Relaxed crystal structures

NbB (Cmcm), relaxed in PBEsol:
{"group": "Cmcm", "cell": {"a": 3.277, "b": 8.69, "c": 3.152}, "sites": [["Nb", "4c", 0, 0.1454, 0.25], ["B", "4c", 0, 0.4414, 0.25]]}
